Relaxed surfaces of ScBO3 (C2/c)

Miller indices refer to the conventional cell with roughly a = 10.8 Å, b = 6.2 Å, c = 9.2 Å, beta = 112.4°. A slab's termination, or an adsorbate's site, needn't be the most stable one. Unless it was free, the lattice is the bulk crystal's, which may come from another functional.

A (010) slab (24 B, 72 O and 24 Sc atoms), relaxed in r2SCAN:
120
Lattice="9.1842 0 0 4.0914 9.9444 0 0 0 26.8257" pbc="T T F"
O 1.852 0.307 7.544
O 5.648 5.064 7.494
O 2.135 2.561 7.65
O 3.153 5.593 7.597
B 2.776 1.382 7.697
O 4.435 8.608 7.75
B 5.762 8.847 7.705
O 4.076 1.093 7.97
O 6.815 8.036 7.959
B 4.433 5.185 8.172
O 7.305 1.08 8.265
O 10.475 8.728 8.262
Sc 12.111 7.462 8.55
Sc 9.263 0.774 8.74
Sc 1.955 4.244 8.652
Sc 6.8 5.982 8.803
Sc 5.652 2.266 8.907
Sc 8.519 9.04 8.867
O 4.11 3.908 8.964
B 10.981 9.855 9.062
O 4.707 6.295 9.237
O 9.02 4.918 9.251
O 9.212 2.598 9.62
O 6.96 3.743 9.616
O 10.916 6.256 9.748
O 8.565 7.176 9.689
O 12.152 9.36 9.826
O 5.807 0.402 9.921
B 8.374 3.729 9.901
B 9.495 6.143 10.005
B 3.873 3.71 10.432
O 1.198 0.496 10.531
O 2.423 3.663 10.636
O 7.591 9.514 10.643
B 4.849 6.187 10.69
O 4.685 2.585 10.79
O 6.298 6.183 10.918
O 4.374 4.859 11.209
B 2.329 0.021 11.304
O 3.993 7.135 11.303
O 8.461 3.805 11.406
O 9.413 6.015 11.491
Sc 10.143 2.415 11.566
Sc 3.783 9.085 11.738
Sc 4.971 0.796 11.819
Sc 6.32 4.035 11.902
Sc 2.408 5.787 11.901
Sc 7.667 7.353 11.939
O 5.914 8.834 12.1
O 2.727 1.162 12.212
B 8.966 4.863 12.307
O 6.575 2.132 12.522
O 11.049 9.796 12.497
O 8.885 1.208 12.767
O 9.001 8.68 12.851
O 10.12 4.312 12.959
O 7.822 5.335 13.028
O 11.203 7.49 12.951
B 7.454 1.164 13.068
B 10.413 8.644 13.196
B 5.821 8.644 13.574
B 2.862 1.164 13.702
O 3.23 5.335 13.742
O 5.528 4.312 13.812
O 6.611 7.49 13.82
O 4.409 8.68 13.919
O 4.293 1.208 14.003
O 1.983 2.132 14.249
O 6.457 9.796 14.273
B 4.374 4.863 14.463
O 7.319 1.162 14.559
O 10.506 8.834 14.67
Sc 3.075 7.353 14.831
Sc 1.728 4.035 14.868
Sc 7 5.787 14.869
Sc 0.379 0.796 14.952
Sc 8.375 9.085 15.033
Sc 5.551 2.415 15.205
O 4.821 6.015 15.279
O 3.869 3.805 15.365
B 6.921 0.021 15.467
O 8.585 7.135 15.467
O 8.966 4.859 15.562
O 10.89 6.183 15.852
O 9.277 2.585 15.981
O 7.015 3.663 16.134
B 9.441 6.187 16.08
O 12.183 9.514 16.127
O 5.79 0.496 16.239
B 8.465 3.71 16.338
O 1.215 0.402 16.849
B 4.902 6.143 16.765
B 3.781 3.729 16.869
O 7.56 9.36 16.944
O 6.324 6.256 17.022
O 3.973 7.176 17.081
O 4.619 2.598 17.15
O 2.368 3.743 17.154
O 4.428 4.918 17.519
O 9.3 6.295 17.533
B 6.389 9.855 17.709
O 8.702 3.908 17.806
Sc 1.06 2.266 17.863
Sc 3.927 9.04 17.903
Sc 4.671 0.774 18.03
Sc 11.392 5.982 17.967
Sc 6.547 4.244 18.118
Sc 7.519 7.462 18.22
O 2.713 1.08 18.506
O 5.883 8.728 18.508
B 9.025 5.185 18.598
O 8.668 1.093 18.8
O 11.407 8.036 18.811
O 9.027 8.608 19.021
B 7.368 1.382 19.073
O 6.727 2.561 19.121
B 10.354 8.847 19.066
O 6.444 0.307 19.227
O 7.745 5.593 19.173
O 10.24 5.064 19.276
